Relaxed surfaces of Rb2BrCl5 (P21/m)

Miller indices refer to the conventional cell with roughly a = 9.4 Å, b = 6.0 Å, c = 8.7 Å, beta = 88.3°. A slab's termination, or an adsorbate's site, needn't be the most stable one. Unless it was free, the lattice is the bulk crystal's, which may come from another functional.

A (010) slab (4 Br, 20 Cl and 8 Rb atoms), relaxed in r2SCAN:
32
Lattice="8.6416 0 0 0.194 9.4976 0 0 0 25.0184" pbc="T T F"
Br 4.789 3.429 7.792
Cl 6.346 5.215 7.761
Cl 6.802 0.405 7.944
Cl 3.191 1.541 7.878
Cl 1.308 6.332 7.964
Rb 4.253 7.825 7.962
Cl 8.432 8.177 7.952
Rb 0.313 3.088 8.095
Rb 4.698 1.665 10.911
Cl 0.513 1.213 11.032
Cl 7.606 3.132 11.049
Cl 2.389 4.143 10.981
Br 3.91 5.917 10.992
Rb 8.461 6.452 10.964
Cl 5.498 7.858 11.015
Cl 2.116 9.033 11.019
Cl 6.719 0.464 13.999
Cl 3.338 1.64 14.003
Br 4.925 3.581 14.026
Cl 6.447 5.355 14.037
Cl 1.23 6.366 13.97
Cl 8.322 8.285 13.986
Rb 0.375 3.045 14.054
Rb 4.137 7.832 14.107
Rb 8.523 6.409 16.923
Cl 0.404 1.32 17.067
Rb 4.583 1.672 17.056
Cl 7.527 3.166 17.055
Cl 5.645 7.956 17.14
Cl 2.033 9.092 17.074
Br 4.047 6.068 17.227
Cl 2.489 4.283 17.257

A (100) slab (4 Br, 20 Cl and 8 Rb atoms), relaxed in r2SCAN:
32
Lattice="6.0789 0 0 0 8.6416 0 0 0 36.0807" pbc="T T F"
Cl 4.559 2.202 7.892
Br 4.559 3.741 9.573
Cl 1.52 1.053 10.19
Rb 4.559 8.566 10.384
Cl 4.559 5.473 11.515
Rb 1.52 3.995 11.686
Cl 1.52 8.223 12.056
Cl 4.559 2.152 12.862
Cl 1.52 6.799 13.798
Cl 4.559 0.701 14.553
Rb 4.559 4.951 14.877
Cl 1.52 3.462 14.957
Rb 1.52 0.514 16.337
Cl 4.559 7.824 16.419
Br 1.52 5.069 16.883
Cl 4.559 2.621 17.437
Cl 1.52 6.603 18.644
Br 4.559 4.155 19.198
Rb 4.559 0.068 19.744
Cl 1.52 1.4 19.662
Cl 4.559 5.762 21.123
Rb 1.52 4.272 21.204
Cl 1.52 8.523 21.528
Cl 4.559 2.425 22.282
Cl 1.52 7.071 23.218
Cl 4.559 1 24.025
Rb 4.559 5.229 24.395
Cl 1.52 3.751 24.566
Rb 1.52 0.657 25.697
Cl 4.559 8.171 25.891
Br 1.52 5.483 26.508
Cl 1.52 7.022 28.188

A (011) slab (6 Br, 30 Cl and 12 Rb atoms), relaxed in r2SCAN:
48
Lattice="9.4995 0 0 -0.1765 10.5641 0 0 0 30.6341" pbc="T T F"
Cl 3.857 0.713 7.991
Cl 0.834 5.904 8.107
Br 5.639 10.192 8.725
Cl 8.508 4.91 8.877
Rb 1.479 9.105 9.344
Rb 3.255 3.895 9.438
Cl 7.71 9.07 9.543
Cl 6.515 3.817 9.703
Cl 3.245 6.924 10.938
Cl 1.574 1.581 10.958
Rb 7.773 1.255 11.31
Rb 6.586 6.58 11.404
Br 3.591 0.374 11.859
Cl 1.316 5.702 11.87
Cl 9.122 4.597 12.715
Cl 5.255 9.799 12.73
Cl 4.225 4.241 12.921
Cl 0.424 9.444 12.955
Br 6.022 3.027 13.784
Cl 8.268 8.289 13.82
Rb 3.088 7.585 14.236
Rb 1.747 2.279 14.256
Cl 7.987 1.749 14.658
Cl 6.39 7.012 14.727
Cl 3.109 10.478 15.907
Cl 1.689 5.177 15.976
Rb 7.929 4.646 16.378
Rb 6.412 9.905 16.399
Cl 1.231 9.201 16.814
Br 3.654 3.899 16.85
Cl 5.451 2.685 17.713
Cl 9.075 8.046 17.679
Cl 0.554 2.329 17.919
Cl 4.244 7.691 17.904
Cl 8.36 1.224 18.765
Br 6.085 6.551 18.775
Rb 3.09 0.346 19.23
Rb 1.903 5.671 19.324
Cl 6.431 0.001 19.696
Cl 8.102 5.345 19.676
Cl 3.161 3.109 20.931
Cl 1.789 8.42 21.091
Rb 6.421 3.031 21.196
Rb 8.021 8.385 21.29
Cl 1.168 2.016 21.757
Br 3.861 7.298 21.909
Cl 8.842 1.022 22.527
Cl 5.819 6.213 22.643

A (001) slab (4 Br, 20 Cl and 8 Rb atoms), relaxed in r2SCAN with the first 15 atoms held:
32
Lattice="6.0789 0 0 0 9.4995 0 0 0 32.7946" pbc="T T F"
Cl 1.52 7.624 13.168
Br 4.559 3.314 13.684
Rb 1.52 1.393 13.835
Rb 4.559 7.577 14.569
Br 1.52 5.656 14.719
Cl 4.559 1.346 15.236
Cl 1.52 3.851 16.205
Cl 1.52 8.705 16.59
Cl 4.559 6.044 17.454
Cl 1.52 0.878 18.028
Rb 4.559 2.715 18.205
Rb 1.52 6.078 18.838
Cl 4.559 7.915 19.015
Cl 1.52 2.749 19.59
Cl 4.559 0.088 20.454
Cl 1.52 8.878 7.943
Cl 4.559 6.072 8.773
Cl 1.52 1.026 9.287
Rb 4.559 2.72 9.846
Rb 1.52 6.29 10.239
Cl 4.559 7.874 10.297
Cl 1.52 3.031 10.892
Cl 4.559 0.078 11.804
Cl 4.559 5.13 12.218
Cl 4.559 4.802 20.836
Cl 1.52 7.509 21.884
Rb 1.52 1.26 22.445
Br 4.559 2.985 22.376
Rb 4.559 7.285 22.952
Br 1.52 5.437 23.469
Cl 4.559 1.055 23.905
Cl 1.52 3.65 24.875
